Relaxed crystal structures

SnIr2O6 (R-3m), relaxed in r2SCAN+rVV10:
{"group": "R-3m", "cell": {"a": 3.144, "c": 37.775}, "sites": [["Sn", "3a", 0, 0, 0], ["Ir", "6c", 0, 0, 0.4467], ["O", "6c", 0, 0, 0.0901], ["O", "6c", 0, 0, 0.1971], ["O", "6c", 0, 0, 0.3599]]}

SnIr2O6 (P42/mnm), relaxed in r2SCAN+rVV10:
{"group": "P4_2/mnm", "cell": {"a": 4.561, "c": 9.584}, "sites": [["Sn", "2a", 0, 0, 0], ["Ir", "4e", 0, 0, 0.3313], ["O", "4f", 0.3143, 0.3143, 0], ["O", "8j", 0.3037, 0.3037, 0.3309]]}

SnIr2O6 (Pnnm), relaxed in r2SCAN+rVV10:
{"group": "Pnnm", "cell": {"a": 13.775, "b": 4.551, "c": 3.181}, "sites": [["Sn", "2a", 0, 0, 0], ["Ir", "4g", 0.3286, -0.0005, 0], ["O", "4g", 0.1077, 0.314, 0], ["O", "4g", 0.2314, 0.6907, 0], ["O", "4g", 0.4331, 0.3014, 0]]}

SnIr2O6 (C2/m), no spin, relaxed in r2SCAN+rVV10:
{"group": "C2/m", "cell": {"a": 5.311, "b": 8.279, "c": 4.476, "beta": 89.03}, "sites": [["Sn", "2a", 0, 0, 0], ["Ir", "4h", 0, 0.3449, 0.5], ["O", "4i", 0.3349, 0, 0.2236], ["O", "8j", 0.8339, 0.1731, 0.273]]}

SnIr2O6 (Pbcn), relaxed in r2SCAN+rVV10:
{"group": "Pbcn", "cell": {"a": 13.221, "b": 5.65, "c": 5.28}, "sites": [["Sn", "4c", 0, 0.1561, 0.25], ["Ir", "8d", 0.1716, 0.3574, 0.7415], ["O", "8d", 0.0821, 0.1147, 0.5771], ["O", "8d", 0.092, 0.3947, 0.0674], ["O", "8d", 0.2445, 0.3803, 0.4077]]}

SnIr2O6 (Cmmm), relaxed in r2SCAN+rVV10:
{"group": "Cmmm", "cell": {"a": 19.444, "b": 6.438, "c": 3.176}, "sites": [["Sn", "2a", 0, 0, 0], ["Sn", "2c", 0.5, 0, 0.5], ["Ir", "4g", 0.3305, 0, 0], ["Ir", "4h", 0.1689, 0, 0.5], ["O", "4j", 0, 0.193, 0.5], ["O", "8q", 0.1687, 0.3077, 0.5], ["O", "4g", 0.106, 0, 0], ["O", "4g", 0.2307, 0, 0], ["O", "4g", 0.4331, 0, 0]]}

SnIr2O6 (Pmn21), relaxed in r2SCAN+rVV10:
{"group": "Pmn2_1", "cell": {"a": 3.171, "b": 54.521, "c": 4.581}, "sites": [["Sn", "2a", 0, 0.0224, 0.0001], ["Sn", "2a", 0, 0.112, 0.0001], ["Sn", "2a", 0, 0.8433, -0.0014], ["Sn", "2a", 0, 0.9328, 0], ["Ir", "2a", 0, 0.1999, 0.0005], ["Ir", "2a", 0, 0.2798, -0.0003], ["Ir", "2a", 0, 0.3598, -0.0003], ["Ir", "2a", 0, 0.4399, -0.0005], ["Ir", "2a", 0, 0.52, -0.0005], ["Ir", "2a", 0, 0.6001, -0.0003], ["Ir", "2a", 0, 0.6802, -0.0004], ["Ir", "2a", 0, 0.7604, -0.0002], ["O", "2a", 0, 0.0507, 0.2939], ["O", "2a", 0, 0.9941, 0.7064], ["O", "2a", 0, 0.1401, 0.2965], ["O", "2a", 0, 0.0837, 0.7061], ["O", "2a", 0, 0.8714, 0.2957], ["O", "2a", 0, 0.8162, 0.685], ["O", "2a", 0, 0.9611, 0.2939], ["O", "2a", 0, 0.9046, 0.706], ["O", "2a", 0, 0.2242, 0.3115], ["O", "2a", 0, 0.1736, 0.6991], ["O", "2a", 0, 0.3041, 0.3129], ["O", "2a", 0, 0.2553, 0.6864], ["O", "2a", 0, 0.3842, 0.3134], ["O", "2a", 0, 0.3355, 0.6861], ["O", "2a", 0, 0.4643, 0.3131], ["O", "2a", 0, 0.4156, 0.6861], ["O", "2a", 0, 0.5444, 0.3131], ["O", "2a", 0, 0.4957, 0.6859], ["O", "2a", 0, 0.6245, 0.3133], ["O", "2a", 0, 0.5758, 0.6861], ["O", "2a", 0, 0.7046, 0.3125], ["O", "2a", 0, 0.6558, 0.6863], ["O", "2a", 0, 0.7848, 0.3112], ["O", "2a", 0, 0.7359, 0.6865]]}

SnIr2O6 (Pmma), relaxed in r2SCAN+rVV10:
{"group": "Pmma", "cell": {"a": 6.451, "b": 3.173, "c": 38.719}, "sites": [["Sn", "2e", 0.25, 0, 0.0434], ["Sn", "2e", 0.25, 0, 0.8693], ["Sn", "2f", 0.25, 0.5, 0.9564], ["Sn", "2f", 0.25, 0.5, 0.1305], ["Ir", "2e", 0.25, 0, 0.2156], ["Ir", "2e", 0.25, 0, 0.7033], ["Ir", "2e", 0.25, 0, 0.378], ["Ir", "2e", 0.25, 0, 0.5407], ["Ir", "2f", 0.25, 0.5, 0.7845], ["Ir", "2f", 0.25, 0.5, 0.2967], ["Ir", "2f", 0.25, 0.5, 0.622], ["Ir", "2f", 0.25, 0.5, 0.4594], ["O", "4j", 0.0563, 0.5, 0.0435], ["O", "4j", 0.0566, 0.5, 0.8693], ["O", "4j", 0.0576, 0.5, 0.2152], ["O", "4j", 0.0585, 0.5, 0.7033], ["O", "4j", 0.0584, 0.5, 0.378], ["O", "4j", 0.0583, 0.5, 0.5407], ["O", "2e", 0.25, 0, 0.0965], ["O", "2e", 0.25, 0, 0.9905], ["O", "2e", 0.25, 0, 0.9224], ["O", "2e", 0.25, 0, 0.8161], ["O", "2e", 0.25, 0, 0.1641], ["O", "2e", 0.25, 0, 0.2659], ["O", "2e", 0.25, 0, 0.7535], ["O", "2e", 0.25, 0, 0.6531], ["O", "2e", 0.25, 0, 0.3278], ["O", "2e", 0.25, 0, 0.4283], ["O", "2e", 0.25, 0, 0.5909], ["O", "2e", 0.25, 0, 0.4904]]}

SnIr2O6 (Pmn21), relaxed in r2SCAN+rVV10:
{"group": "Pmn2_1", "cell": {"a": 3.173, "b": 27.303, "c": 4.577}, "sites": [["Sn", "2a", 0, 0.0447, 0], ["Sn", "2a", 0, 0.8659, 0.0015], ["Ir", "2a", 0, 0.2204, 0.9996], ["Ir", "2a", 0, 0.38, 0.0007], ["Ir", "2a", 0, 0.54, 0.0007], ["Ir", "2a", 0, 0.7002, 0.0008], ["O", "2a", 0, 0.1009, 0.7035], ["O", "2a", 0, 0.1679, 0.3009], ["O", "2a", 0, 0.2689, 0.6892], ["O", "2a", 0, 0.3311, 0.3138], ["O", "2a", 0, 0.4287, 0.6875], ["O", "2a", 0, 0.4913, 0.3138], ["O", "2a", 0, 0.5888, 0.6878], ["O", "2a", 0, 0.6513, 0.3139], ["O", "2a", 0, 0.749, 0.6892], ["O", "2a", 0, 0.8118, 0.3151], ["O", "2a", 0, 0.922, 0.7041], ["O", "2a", 0, 0.9883, 0.2944]]}
